Relaxed crystal structures

LaCuO2 (R-3m), relaxed in r2SCAN+U:
{"group": "R-3m", "cell": {"a": 3.843, "c": 17.022}, "sites": [["Cu", "3a", 0, 0, 0], ["La", "3b", 0, 0, 0.5], ["O", "6c", 0, 0, 0.1064]]}

SmCuO2 (R-3m), relaxed in r2SCAN+U:
{"group": "R-3m", "cell": {"a": 3.654, "c": 17.142}, "sites": [["Cu", "3a", 0, 0, 0], ["Sm", "3b", 0, 0, 0.5], ["O", "6c", 0, 0, 0.1061]]}

YCuO2 (P63/mmc), relaxed in r2SCAN+U:
{"group": "P6_3/mmc", "cell": {"a": 3.524, "c": 11.417}, "sites": [["Y", "2a", 0, 0, 0], ["Cu", "2c", "1/3", "2/3", 0.25], ["O", "4f", "1/3", "2/3", 0.0902]]}

CaCu2O2 (I41/amd), relaxed in r2SCAN+U:
{"group": "I4_1/amd", "origin": 2, "cell": {"a": 5.196, "c": 9.597}, "sites": [["Ca", "4a", 0, 0.75, 0.125], ["Cu", "8d", 0, 0, 0.5], ["O", "8e", 0, 0.25, 0.6384]]}

ErCuO2 (P63/mmc), relaxed in r2SCAN+U:
{"group": "P6_3/mmc", "cell": {"a": 3.465, "c": 11.421}, "sites": [["Er", "2a", 0, 0, 0], ["Cu", "2c", "1/3", "2/3", 0.25], ["O", "4f", "1/3", "2/3", 0.09]]}

ErCuO2 (P63/mmc), relaxed in HSE06:
{"group": "P6_3/mmc", "cell": {"a": 3.477, "c": 11.391}, "sites": [["Er", "2a", 0, 0, 0], ["Cu", "2c", "1/3", "2/3", 0.25], ["O", "4f", "1/3", "2/3", 0.0901]]}

ErCuO2 (P2/c), relaxed in r2SCAN+U:
{"group": "P2/n", "cell": {"a": 3.466, "b": 7.755, "c": 4.176, "beta": 88}, "sites": [["Er", "2e", 0.25, 0.1378, 0.25], ["Cu", "2c", 0, 0.5, 0], ["O", "2f", 0.25, 0.0489, 0.75], ["O", "2f", 0.75, 0.3301, 0.25]]}

ErCuO2 (R-3m), relaxed in r2SCAN+U:
{"group": "R-3m", "cell": {"a": 3.465, "c": 17.136}, "sites": [["Cu", "3a", 0, 0, 0], ["Er", "3b", 0, 0, 0.5], ["O", "6c", 0, 0, 0.1066]]}
